NaInF2Cl2 (P4/mmm)

NaInF2Cl2 was modelled from CsInF2Cl2 (P4/mmm; itself a constructed crystal) by replacing Cs by Na.

How was it computed?
We optimised the atoms and lattice with plane-wave HSE06 in VASP, keeping the symmetry. We then ran mBJ (VASP) on the result. For comparison we relaxed it with r2SCAN (VASP) and the machine-learned potential PET-MAD-S 1.6.

Computing times, on virtual CPUs of a shared Intel Xeon server
Method | k-points | One run
HSE06 (VASP) | 4×4×2 | 8.2 min on 2 CPUs
r2SCAN (VASP) | 6×6×3 | 2.5 min on 1 CPU
mBJ (VASP) | 6×6×3 | 2.8 min on 1 CPU
TM (VASP) | 6×6×3 | 13 min on 2 CPUs
RS-DDH (VASP) | 4×4×2 | 2.5 min on 4 CPUs
HSE06+BSE (VASP) | 7×7×4 | 11 min on 16 CPUs
PET-MAD-S 1.6 | n/a | under 1 s on 1 CPU
One run is the wall time to compute the 6-atom cell from scratch, at fixed geometry with those k-points, plus any analysis of its bands, orbitals and charges, which differs between methods. One run of RS-DDH (VASP) leaves out the run for its permittivity. Semilocal runs correct the energies, forces and stresses of HSE06 (VASP) for a coarse k-mesh, and a single run's time leaves them out. The time of a method with +BSE in its name includes its semilocal bands and screening, but not the run whose gap it borrows.

A machine-learned potential finds that this structure, once disturbed, distorts and gains at least 76 meV per atom. Optical values are for the mean permittivity over polarisations, from direct transitions, broadened by 0.1 eV or more, and lack excitons, local fields and phonons. They have a k-mesh of their own (16×16×8), which can leave them a few per cent off. For HSE06 they come from its own bands, often on a coarser mesh. The onset of absorption is not the band gap. In tests on known crystals, it was typically 23% too low in PBEsol and 8% too low in r2SCAN, but 9% too high with the hybrid HSE06. In tests on transparent crystals, the index at 589 nm was typically 11% too high in PBEsol and 6% too high in r2SCAN, and 3 or 4% off with the hybrid HSE06. The HSE06 k-mesh is coarse, which can put its gap about 0.05 eV off.

Where are the atoms?
The crystal is tetragonal (P4/mmm). Its primitive cell in POSCAR format:
NaInF2Cl2
1.0
4.1452 0 0
0 4.1452 0
0 0 8.0939
F Cl In Na
2 2 1 1
Direct
0 0.5 0.5
0.5 0 0.5
0.5 0.5 0.1935
0.5 0.5 0.8065
0.5 0.5 0.5
0 0 0

Na has 8 Cl at 3.32 Å; In has 2 Cl at 2.48 and 4 F at 2.07 Å.

What is known of its stability?
At 0 K, PBEsol in the program VASP finds it unstable against strain.

What does the calculation predict?
Property | Method and value
Band gap (eV) | HSE06 gives 4.51, r2SCAN gives 3.77, mBJ gives 5.80
Formation energy (eV/atom) | HSE06 gives −2.036, r2SCAN gives −2.176, PET-MAD-S 1.6 gives −2.190
Volume per atom (Å³) | HSE06 gives 23.18, r2SCAN gives 23.00, PET-MAD-S 1.6 gives 22.85
Onset of strong absorption (10 per μm), in eV | HSE06 gives 6.00, r2SCAN gives 5.23, mBJ gives 7.06
Reflectance at 589 nm (%) | HSE06 gives 4.5, r2SCAN gives 5.4, mBJ gives 3.1
Refractive index at 589 nm | HSE06 gives 1.54, r2SCAN gives 1.60, mBJ gives 1.43

In HSE06 the gap is indirect; the valence edge is mainly Cl p; the conduction edge is mainly In s. Excitons were added by the Bethe-Salpeter equation (HSE06+BSE, in VASP), on PBEsol bands moved rigidly to the gap of HSE06. In tests, such excitons' binding energies lay up to 35% above those of published calculations. The ions are held still. In a polar crystal their screening weakens the real binding, at times severalfold if it is well under 1 eV. The equation's k-mesh and limited bands can put its refractive index 5% off, or 10% near the absorption edge. HSE06's gap is often 1 to 3 eV too narrow in a wide-gap crystal, and about 1 eV in a thin film, which puts the excitons too low by as much, and an index up to 15% too high. In HSE06+BSE, the lowest direct exciton's binding energy is 0.85 eV and the mean refractive index at 589 nm is 1.75. The binding energy counts from the smallest direct gap, and that exciton is dark or weak.